Relaxed point defects in SnNb8O21 (P2/c)

Each is one defect in a periodic cell, named by the atoms that it adds and removes. Nearby atoms may have rearranged, and its site needn't be the most stable one. Unless it was free, the lattice is the bulk crystal's, which may come from another functional.

One O vacancy (Nb64O167Sn8, charge +2), loosely relaxed in r2SCAN:
239
Lattice="-0.3398 0 11.1555 -0.1699 -9.7872 5.5777 27.1644 0 -0.1131" pbc="T T T"
O 14.798 -0.381 0.432
Nb 16.453 -1.176 0.948
O 4.726 -0.222 1.282
O 22.256 -0.279 1.463
Nb 10.653 -1.181 1.719
O 3.601 -2.797 1.77
O 8.723 -2.11 1.839
O 25.784 -2.158 2.089
O 12.295 -0.382 2.227
O 20.896 -2.903 2.268
O 15.925 -2.218 2.393
O 24.55 -4.529 2.66
Nb 4.46 -1.31 2.747
Nb 22.599 -3.63 2.775
O 2.437 -0.44 2.904
O 19.542 -5.162 3.086
O 11.072 -2.68 3.061
O 19.544 -0.268 3.087
O 14.71 -4.518 3.219
O 6.148 -2.022 3.164
O 1.231 -2.77 3.399
Nb 25.295 -6.096 3.555
O 9.745 -5.242 3.562
O 18.28 -2.791 3.609
Nb 25.318 -1.194 3.561
O 9.737 -0.353 3.561
Nb 7.891 -6.143 3.717
Nb 16.362 -3.717 3.734
O 23.413 -2.089 3.693
Nb 7.877 -1.256 3.717
O 4.68 -4.66 4.022
Sn 13.477 -6.036 4.133
Sn 13.475 -1.142 4.125
O 22.169 -4.621 4.244
O -0.104 -0.49 4.185
Nb 1.741 -5.855 4.284
O -0.093 -5.444 4.281
O 3.477 -6.964 4.525
Nb 19.086 -6.161 4.538
Nb 10.579 -3.702 4.53
Nb 19.085 -1.266 4.538
O 8.628 -7.69 4.641
O 8.63 -2.799 4.636
O 3.504 -2.123 4.578
O 17.177 -5.24 4.684
O 17.178 -0.346 4.684
Nb 1.571 -1.227 4.761
O 25.672 -7.624 4.879
O 25.696 -2.746 4.884
O 20.806 -6.891 5.049
O 12.21 -4.521 5.017
O 20.806 -1.994 5.053
O 15.839 -7.573 5.183
O 7.364 -5.175 5.159
O 15.839 -2.679 5.182
O 7.369 -0.279 5.161
O 24.439 -5.263 5.441
O 24.453 -0.371 5.439
Nb 4.293 -8.504 5.491
Nb 4.328 -3.645 5.528
O 2.291 -9.306 5.603
Nb 22.508 -6.165 5.562
Nb 22.51 -1.274 5.557
O 2.314 -4.639 5.658
O 19.456 -9.521 5.876
O 10.978 -7.116 5.855
O 19.455 -4.629 5.874
O 10.98 -2.219 5.857
O 5.991 -7.799 5.999
O 14.627 -5.276 6.012
O 6.018 -2.928 5.958
O 14.627 -0.383 6.009
O 1.107 -2.215 6.213
Nb 25.229 -8.604 6.347
Nb 25.219 -3.725 6.344
O 9.641 -9.449 6.352
O 18.198 -6.999 6.399
O 9.643 -4.557 6.352
O 18.195 -2.106 6.397
Nb 7.738 -8.526 6.498
O 23.324 -7.701 6.48
Nb 16.281 -6.073 6.523
Nb 7.769 -3.642 6.506
O 23.321 -2.813 6.481
Nb 16.279 -1.18 6.523
O 4.65 -5.183 6.817
O 4.646 -0.276 6.835
O -0.138 -9.182 6.905
Sn 13.39 -8.653 6.927
O 26.927 -4.469 6.908
Sn 13.393 -3.762 6.933
O 22.073 -5.175 7.033
O 22.086 -0.278 7.03
Nb 19.009 -8.522 7.33
O 3.258 -7.599 7.271
Nb 10.477 -6.082 7.319
Nb 19 -3.632 7.327
O 3.407 -2.83 7.347
Nb 10.481 -1.175 7.324
O 8.53 -7.003 7.422
O 8.535 -2.111 7.423
O 17.095 -9.442 7.474
O 17.091 -4.549 7.474
Nb 1.453 -3.731 7.526
Nb 1.595 -8.743 7.583
O 25.599 -7.048 7.665
O 25.594 -2.167 7.668
O 20.731 -7.799 7.846
O 12.116 -5.274 7.808
O 20.719 -2.901 7.842
O 12.122 -0.378 7.808
O 7.272 -9.524 7.945
O 7.271 -4.634 7.947
O 15.755 -7.112 7.971
O 15.752 -2.22 7.971
O 24.384 -9.426 8.227
O 24.351 -4.533 8.233
Nb 4.218 -6.143 8.313
Nb 22.418 -3.639 8.345
Nb 4.224 -1.298 8.287
Nb 22.437 -8.523 8.35
O 2.277 -5.255 8.439
O 2.276 -0.349 8.403
O 10.891 -7.58 8.641
O 10.889 -2.685 8.639
O 19.372 -5.162 8.664
O 19.374 -0.267 8.665
O 14.54 -9.411 8.797
O 5.904 -6.899 8.777
O 14.537 -4.517 8.8
O 5.929 -1.996 8.767
O 1.062 -7.596 8.905
O 1.035 -2.713 8.988
Nb 25.138 -6.079 9.133
O 9.552 -5.251 9.14
Nb 25.103 -1.203 9.124
O 9.562 -0.353 9.14
O 18.112 -7.685 9.188
O 18.109 -2.79 9.188
Nb 16.193 -8.61 9.311
O 23.239 -6.978 9.272
Nb 7.653 -6.17 9.287
Nb 16.191 -3.716 9.313
O 23.226 -2.085 9.266
Nb 7.663 -1.264 9.29
O 4.55 -9.549 9.622
O 4.552 -4.607 9.582
O 26.844 -0.429 9.634
Sn 13.304 -6.036 9.713
Sn 13.308 -1.144 9.718
O 22.01 -9.515 9.822
O -0.298 -5.356 9.784
O 21.992 -4.618 9.824
Nb 10.397 -8.611 10.11
O 3.326 -7.004 10.142
Nb 18.915 -6.159 10.117
Nb 10.387 -3.729 10.098
Nb 18.917 -1.267 10.117
O 8.448 -7.692 10.21
O 8.453 -2.793 10.211
O 3.32 -2.06 10.153
Nb 1.396 -1.058 10.161
Nb 1.407 -6.055 10.269
O 17.008 -5.239 10.262
O 17.008 -0.345 10.262
O 25.519 -7.628 10.457
O 25.517 -2.725 10.462
O 12.035 -9.419 10.591
O 20.635 -6.888 10.634
O 12.03 -4.526 10.593
O 20.638 -1.99 10.635
O 7.195 -5.167 10.733
O 7.186 -0.269 10.736
O 15.671 -7.572 10.76
O 15.669 -2.678 10.761
O 24.275 -5.259 11.015
O 24.283 -0.369 11.026
Nb 4.134 -8.529 11.092
Nb 22.338 -6.161 11.137
Nb 4.137 -3.597 11.065
Nb 22.341 -1.262 11.144
O 2.189 -9.451 11.23
O 2.189 -4.499 11.179
O 10.821 -7.115 11.425
O 10.817 -2.223 11.422
O 19.286 -9.522 11.453
O 19.288 -4.627 11.453
O 5.84 -7.811 11.563
O 14.456 -5.277 11.586
O 5.848 -2.895 11.551
O 0.938 -2.014 11.737
O 0.975 -7.054 11.759
O 9.478 -9.448 11.929
Nb 25.046 -8.609 11.915
O 9.478 -4.556 11.928
Nb 25.045 -3.715 11.918
O 18.025 -7 11.976
O 18.026 -2.106 11.976
Nb 7.581 -8.524 12.081
O 23.157 -7.704 12.057
Nb 16.11 -6.072 12.102
Nb 7.577 -3.629 12.075
O 23.155 -2.809 12.059
O 4.514 -5.16 12.358
Sn 13.228 -8.655 12.507
O -0.375 -4.417 12.545
Sn 13.222 -3.759 12.501
O -0.381 -9.317 12.567
O 21.925 -5.172 12.614
Nb 18.831 -8.526 12.906
O 3.258 -7.683 12.947
Nb 10.318 -6.072 12.884
Nb 18.835 -3.631 12.907
Nb 1.262 -3.49 12.913
O 8.387 -7.004 12.992
O 16.923 -9.444 13.051
Nb 1.299 -8.559 13.051
O 16.924 -4.549 13.05
O 25.437 -7.052 13.247
O 20.552 -7.795 13.42
O 11.959 -5.275 13.384
O 7.114 -9.527 13.525
O 15.582 -7.114 13.548
O 7.111 -4.629 13.523
O 24.188 -9.427 13.802
Nb 4.177 -6.182 13.826
O 2.103 -5.2 13.848
Nb 22.252 -8.528 13.922
O 10.724 -7.574 14.221
O 5.828 -6.922 14.317
O 14.368 -9.413 14.375
O 0.873 -7.645 14.608
O 17.938 -7.684 14.765
O 23.073 -6.977 14.837
Nb 16.022 -8.611 14.89
O 4.37 -9.518 15.198
O 21.834 -9.508 15.404
Nb 10.225 -8.615 15.681
O 11.865 -9.417 16.174

One O vacancy (Nb64O167Sn8, charge +1, atomic moments summing to 0.9 μB), loosely relaxed in r2SCAN:
239
Lattice="-0.3398 0 11.1555 -0.1699 -9.7872 5.5777 27.1644 0 -0.1131" pbc="T T T"
O 14.797 -0.382 0.433
Nb 16.45 -1.177 0.947
O 4.742 -0.226 1.278
O 22.254 -0.281 1.465
Nb 10.652 -1.177 1.715
O 3.602 -2.797 1.778
O 8.728 -2.108 1.837
O 25.78 -2.162 2.093
O 12.298 -0.381 2.228
O 20.894 -2.905 2.265
O 15.926 -2.219 2.394
O 24.532 -4.528 2.656
Nb 4.453 -1.308 2.739
Nb 22.603 -3.632 2.78
O 2.438 -0.433 2.903
O 19.54 -5.163 3.087
O 11.077 -2.679 3.06
O 19.543 -0.269 3.087
O 14.709 -4.519 3.221
O 6.15 -2.02 3.169
O 1.238 -2.761 3.405
Nb 25.311 -6.09 3.566
O 9.751 -5.24 3.559
O 18.281 -2.792 3.61
Nb 25.32 -1.192 3.568
O 9.744 -0.35 3.559
Nb 7.878 -6.146 3.707
Nb 16.36 -3.719 3.733
O 23.411 -2.088 3.695
Nb 7.868 -1.254 3.707
O 4.681 -4.647 4.018
Sn 13.468 -6.035 4.128
Sn 13.468 -1.142 4.121
O -0.103 -5.408 4.238
O 22.163 -4.619 4.248
O -0.109 -0.485 4.185
Nb 1.744 -5.843 4.281
O 3.487 -6.972 4.527
Nb 19.087 -6.163 4.541
Nb 10.574 -3.705 4.522
Nb 19.087 -1.268 4.541
O 8.637 -7.687 4.639
O 8.637 -2.792 4.634
O 3.503 -2.116 4.591
O 17.175 -5.241 4.685
O 17.176 -0.347 4.685
Nb 1.574 -1.23 4.758
O 25.668 -7.617 4.885
O 25.69 -2.743 4.888
O 12.211 -4.518 5.018
O 20.804 -6.892 5.051
O 20.805 -1.995 5.053
O 15.841 -7.574 5.184
O 7.372 -5.162 5.154
O 15.841 -2.681 5.183
O 7.375 -0.272 5.157
O 24.436 -5.261 5.442
O 24.45 -0.372 5.444
Nb 4.294 -8.501 5.487
Nb 4.324 -3.644 5.532
O 2.295 -9.308 5.601
Nb 22.51 -6.166 5.564
Nb 22.512 -1.272 5.564
O 2.322 -4.629 5.66
O 19.454 -9.522 5.877
O 10.985 -7.114 5.853
O 19.453 -4.63 5.875
O 10.986 -2.218 5.855
O 6.003 -7.787 6.001
O 14.625 -5.276 6.015
O 6.019 -2.918 5.968
O 14.625 -0.383 6.012
O 1.102 -2.21 6.216
O 9.649 -9.448 6.349
Nb 25.233 -8.604 6.354
O 18.198 -7 6.4
O 9.65 -4.554 6.351
Nb 25.224 -3.724 6.352
O 18.196 -2.107 6.398
Nb 7.732 -8.518 6.487
O 23.32 -7.701 6.482
Nb 16.278 -6.073 6.523
Nb 7.761 -3.639 6.496
O 23.319 -2.814 6.483
Nb 16.277 -1.18 6.523
O 4.65 -5.18 6.819
O 4.64 -0.277 6.839
O -0.137 -9.185 6.898
Sn 13.385 -8.652 6.922
O 26.928 -4.473 6.902
Sn 13.385 -3.761 6.927
O 22.073 -5.176 7.033
O 22.082 -0.279 7.032
Nb 19.009 -8.523 7.333
O 3.265 -7.605 7.275
Nb 10.475 -6.079 7.311
Nb 19.002 -3.632 7.33
Nb 10.478 -1.175 7.315
O 8.537 -7.001 7.421
O 3.402 -2.826 7.356
O 8.543 -2.109 7.42
O 17.094 -9.444 7.474
O 17.09 -4.55 7.475
Nb 1.459 -3.728 7.523
Nb 1.6 -8.738 7.574
O 25.594 -7.051 7.67
O 25.591 -2.172 7.673
O 20.729 -7.8 7.845
O 12.118 -5.275 7.81
O 20.719 -2.904 7.841
O 12.124 -0.379 7.809
O 7.283 -9.524 7.941
O 7.281 -4.635 7.943
O 15.757 -7.113 7.972
O 15.754 -2.221 7.971
O 24.38 -9.426 8.229
O 24.348 -4.535 8.236
Nb 4.217 -6.14 8.317
Nb 4.222 -1.297 8.3
Nb 22.438 -8.523 8.354
O 2.275 -5.258 8.432
Nb 22.422 -3.639 8.351
O 2.276 -0.352 8.399
O 10.896 -7.578 8.64
O 10.895 -2.684 8.638
O 19.37 -5.164 8.664
O 19.372 -0.268 8.666
O 14.54 -9.412 8.798
O 5.911 -6.899 8.777
O 14.536 -4.519 8.801
O 5.938 -2.001 8.767
O 1.061 -7.593 8.896
O 1.033 -2.716 8.987
Nb 25.142 -6.079 9.143
O 9.558 -5.249 9.139
Nb 25.114 -1.204 9.137
O 9.568 -0.351 9.137
O 18.112 -7.686 9.188
O 18.109 -2.792 9.189
Nb 16.191 -8.612 9.311
O 23.234 -6.98 9.273
Nb 7.652 -6.168 9.28
Nb 16.189 -3.718 9.312
O 23.222 -2.085 9.268
Nb 7.661 -1.265 9.28
O 4.547 -9.548 9.62
O 4.55 -4.609 9.577
O 26.843 -0.438 9.642
Sn 13.298 -6.037 9.708
O 26.861 -5.358 9.67
Sn 13.3 -1.143 9.713
O 22.007 -9.514 9.823
O 21.988 -4.62 9.825
Nb 10.395 -8.611 10.104
O 3.324 -7.004 10.148
Nb 18.915 -6.161 10.119
Nb 10.387 -3.727 10.093
Nb 18.918 -1.269 10.119
O 8.453 -7.689 10.209
O 8.461 -2.791 10.209
O 3.318 -2.069 10.162
Nb 1.411 -1.069 10.167
Nb 1.413 -6.059 10.269
O 17.005 -5.24 10.263
O 17.007 -0.346 10.263
O 25.51 -7.628 10.464
O 25.503 -2.727 10.468
O 12.037 -9.416 10.592
O 20.631 -6.89 10.633
O 12.033 -4.524 10.594
O 20.635 -1.991 10.634
O 7.2 -5.163 10.729
O 7.195 -0.263 10.729
O 15.671 -7.574 10.761
O 15.671 -2.68 10.761
O 24.266 -5.262 11.018
O 24.278 -0.367 11.029
Nb 4.13 -8.537 11.096
Nb 22.338 -6.164 11.143
Nb 4.141 -3.616 11.08
Nb 22.342 -1.264 11.147
O 2.186 -9.448 11.227
O 2.187 -4.504 11.17
O 10.823 -7.113 11.425
O 10.821 -2.222 11.421
O 19.284 -9.523 11.454
O 19.284 -4.628 11.454
O 5.84 -7.81 11.564
O 14.455 -5.278 11.588
O 5.853 -2.888 11.556
O 0.959 -2.039 11.736
O 0.969 -7.061 11.752
O 9.482 -9.447 11.926
Nb 25.048 -8.61 11.927
O 9.483 -4.554 11.925
Nb 25.044 -3.722 11.932
O 18.024 -7.001 11.977
O 18.026 -2.106 11.977
Nb 7.576 -8.521 12.073
O 23.151 -7.706 12.06
Nb 16.108 -6.072 12.102
Nb 7.576 -3.624 12.067
O 23.146 -2.809 12.059
O 4.512 -5.161 12.358
Sn 13.22 -8.655 12.503
O -0.384 -4.433 12.537
Sn 13.216 -3.76 12.496
O -0.385 -9.324 12.569
O 21.914 -5.175 12.614
Nb 18.834 -8.525 12.909
O 3.252 -7.687 12.946
Nb 10.315 -6.07 12.88
Nb 18.837 -3.63 12.91
Nb 1.258 -3.515 12.927
O 8.392 -7.003 12.99
O 16.921 -9.445 13.052
Nb 1.301 -8.561 13.055
O 16.922 -4.55 13.052
O 25.429 -7.058 13.253
O 20.551 -7.797 13.419
O 11.961 -5.275 13.385
O 7.121 -9.527 13.521
O 15.583 -7.114 13.549
O 7.124 -4.625 13.519
O 24.183 -9.43 13.807
Nb 4.146 -6.179 13.843
O 2.135 -5.203 13.815
Nb 22.258 -8.523 13.932
O 10.731 -7.573 14.219
O 5.832 -6.909 14.309
O 14.367 -9.413 14.377
O 0.872 -7.631 14.599
O 17.939 -7.686 14.766
O 23.063 -6.976 14.841
Nb 16.02 -8.613 14.89
O 4.367 -9.527 15.191
O 21.828 -9.508 15.406
Nb 10.223 -8.614 15.675
O 11.868 -9.414 16.175

One Sn vacancy (Nb64O168Sn7, charge -2), loosely relaxed in r2SCAN:
239
Lattice="-0.3398 0 11.1555 -0.1699 -9.7872 5.5777 27.1644 0 -0.1131" pbc="T T T"
O 14.854 -0.427 0.357
Nb 16.412 -1.143 0.928
O 4.822 -0.275 1.219
O 22.255 -0.275 1.455
Nb 10.669 -1.144 1.748
O 3.591 -2.807 1.768
O 8.686 -2.099 1.857
O 25.763 -2.168 2.101
O 20.889 -2.907 2.272
O 12.231 -0.428 2.311
O 15.906 -2.232 2.389
O 24.529 -4.531 2.649
Nb 4.388 -1.266 2.69
Nb 22.59 -3.622 2.771
O 2.459 -0.359 2.814
O 19.551 -5.166 3.082
O 11.009 -2.717 3.055
O 19.555 -0.271 3.082
O 14.699 -4.537 3.233
O 6.09 -1.99 3.194
O 1.228 -2.72 3.361
Nb 25.317 -6.072 3.563
O 9.716 -5.25 3.58
O 18.284 -2.786 3.609
Nb 25.318 -1.18 3.566
O 9.717 -0.348 3.571
Nb 7.823 -6.16 3.722
Nb 16.341 -3.702 3.702
O 23.398 -2.083 3.694
Nb 7.819 -1.269 3.706
O 4.736 -4.616 4.01
Sn 13.401 -1.116 4.009
O 27.034 -5.352 4.07
Sn 13.448 -6.052 4.152
O 22.166 -4.616 4.245
O -0.13 -0.46 4.184
Nb 19.067 -6.149 4.53
Nb 10.543 -3.716 4.534
Nb 19.065 -1.255 4.533
O 8.58 -7.686 4.637
O 3.502 -6.978 4.557
O 8.605 -2.795 4.641
O 3.503 -2.085 4.559
Nb 1.588 -6.068 4.688
O 17.183 -5.227 4.674
Nb 1.589 -1.177 4.69
O 17.197 -0.341 4.699
O 25.68 -7.617 4.887
O 25.678 -2.725 4.887
O 12.197 -4.518 5.026
O 20.797 -6.88 5.06
O 20.799 -1.984 5.06
O 15.866 -7.554 5.177
O 7.353 -5.164 5.172
O 15.856 -2.684 5.184
O 7.36 -0.269 5.158
O 24.442 -5.256 5.438
O 24.444 -0.361 5.438
Nb 4.308 -8.517 5.48
Nb 4.312 -3.624 5.483
O 2.376 -9.422 5.603
Nb 22.501 -6.163 5.558
O 2.375 -4.529 5.603
Nb 22.501 -1.27 5.557
O 10.964 -7.071 5.838
O 19.459 -9.514 5.879
O 19.47 -4.62 5.867
O 10.954 -2.218 5.858
O 6.008 -7.792 5.989
O 14.608 -5.276 6.022
O 6.013 -2.901 5.985
O 14.621 -0.386 6.066
O 1.141 -7.061 6.152
O 1.141 -2.169 6.153
O 9.639 -9.417 6.343
Nb 25.232 -8.606 6.351
O 18.202 -6.991 6.406
O 9.635 -4.548 6.373
Nb 25.23 -3.717 6.35
O 18.218 -2.102 6.405
Nb 7.739 -8.512 6.498
O 23.317 -7.7 6.481
Nb 16.261 -6.078 6.512
Nb 7.74 -3.628 6.51
O 23.316 -2.806 6.481
Nb 16.265 -1.17 6.499
O 4.652 -5.169 6.798
O 4.652 -0.274 6.798
O 26.949 -9.324 6.858
O 26.949 -4.431 6.858
Sn 13.371 -3.746 6.921
O 22.084 -5.169 7.032
O 22.084 -0.274 7.031
Nb 19.002 -8.515 7.332
O 3.421 -7.701 7.349
Nb 10.48 -6.079 7.32
Nb 19 -3.631 7.32
O 3.421 -2.807 7.348
Nb 10.476 -1.171 7.333
O 8.537 -6.991 7.424
O 8.523 -2.102 7.425
O 17.098 -9.414 7.487
Nb 1.502 -8.602 7.477
O 17.105 -4.547 7.457
Nb 1.503 -3.714 7.477
O 25.595 -7.061 7.677
O 25.594 -2.169 7.676
O 20.732 -7.791 7.843
O 12.135 -5.278 7.808
O 20.727 -2.901 7.846
O 12.121 -0.384 7.764
O 7.277 -9.514 7.95
O 15.769 -7.068 7.995
O 7.267 -4.62 7.961
O 15.785 -2.22 7.972
O 24.361 -9.424 8.226
O 24.362 -4.531 8.226
Nb 4.232 -6.164 8.272
Nb 22.428 -3.622 8.349
Nb 4.232 -1.271 8.272
Nb 22.432 -8.515 8.351
O 2.293 -5.254 8.392
O 2.292 -0.358 8.393
O 10.883 -2.683 8.647
O 10.872 -7.552 8.656
O 19.389 -5.163 8.658
O 19.382 -0.269 8.673
O 5.937 -6.877 8.769
O 14.537 -4.517 8.805
O 5.935 -1.982 8.769
O 14.578 -9.459 8.91
O 1.058 -7.615 8.941
O 1.059 -2.723 8.941
Nb 25.153 -6.071 9.142
Nb 25.152 -1.181 9.14
O 9.542 -0.343 9.13
O 18.154 -7.686 9.193
O 9.556 -5.228 9.155
O 18.131 -2.796 9.19
Nb 16.147 -8.619 9.258
O 23.235 -6.976 9.272
Nb 7.668 -6.147 9.297
Nb 16.193 -3.716 9.298
O 23.234 -2.083 9.271
Nb 7.67 -1.253 9.295
O 4.567 -9.51 9.587
O 4.569 -4.617 9.587
Sn 13.289 -6.053 9.682
O 21.999 -9.509 9.821
O -0.295 -5.352 9.761
O 22 -4.615 9.821
Sn 13.335 -1.116 9.814
O -0.296 -0.46 9.76
Nb 10.386 -8.616 10.1
O 3.337 -6.979 10.135
Nb 18.914 -6.163 10.105
Nb 10.394 -3.703 10.129
O 3.338 -2.084 10.135
Nb 18.916 -1.272 10.122
O 8.449 -7.685 10.214
O 17.022 -5.25 10.25
O 8.451 -2.786 10.221
Nb 1.424 -6.068 10.267
Nb 1.423 -1.177 10.264
O 17.022 -0.347 10.259
O 25.511 -7.616 10.466
O 25.51 -2.723 10.467
O 12.037 -9.393 10.597
O 20.644 -6.885 10.637
O 12.038 -4.534 10.595
O 20.644 -1.992 10.636
O 7.19 -5.167 10.748
O 7.186 -0.271 10.747
O 15.689 -7.568 10.761
O 15.729 -2.719 10.776
O 24.277 -5.254 11.015
O 24.277 -0.362 11.016
Nb 4.144 -8.519 11.061
Nb 22.341 -6.159 11.138
Nb 4.151 -3.623 11.061
Nb 22.345 -1.265 11.139
O 2.205 -9.423 11.18
O 2.207 -4.529 11.181
O 10.795 -7.112 11.437
O 19.298 -4.62 11.449
O 10.831 -2.231 11.44
O 19.305 -9.514 11.459
O 5.847 -7.797 11.555
O 14.454 -5.277 11.597
O 5.852 -2.907 11.558
O 0.974 -7.062 11.729
O 0.973 -2.168 11.728
O 9.47 -9.441 11.929
Nb 25.061 -8.609 11.928
O 9.47 -4.554 11.945
Nb 25.062 -3.714 11.931
O 18.046 -6.996 11.984
O 18.054 -2.098 11.974
Nb 7.574 -8.525 12.078
O 23.148 -7.7 12.062
Nb 16.101 -6.094 12.075
Nb 7.586 -3.625 12.093
O 23.147 -2.806 12.062
O 26.779 -9.325 12.436
O 4.482 -5.168 12.374
O 26.779 -4.432 12.436
Sn 13.201 -8.662 12.494
Sn 13.202 -3.769 12.497
O 21.914 -5.168 12.611
Nb 18.827 -8.528 12.909
O 3.25 -7.701 12.924
Nb 10.3 -6.093 12.913
Nb 18.815 -3.628 12.892
O 8.354 -6.995 13.002
O 16.929 -4.554 13.041
O 16.93 -9.441 13.058
Nb 1.333 -8.606 13.055
Nb 1.332 -3.711 13.052
O 25.423 -7.062 13.255
O 20.553 -7.796 13.431
O 11.947 -5.275 13.392
O 7.092 -9.514 13.525
O 7.097 -4.621 13.534
O 15.603 -7.112 13.551
O 24.192 -9.425 13.805
Nb 4.053 -6.161 13.847
Nb 22.257 -8.518 13.926
O 2.119 -5.252 13.971
O 10.708 -7.565 14.227
O 5.751 -6.882 14.348
O 14.361 -9.395 14.382
O 0.887 -7.614 14.518
O 17.946 -7.686 14.771
O 23.059 -6.977 14.849
Nb 16.009 -8.616 14.887
O 4.398 -9.509 15.166
O 21.83 -9.51 15.4
Nb 10.246 -8.621 15.727
O 11.819 -9.457 16.069
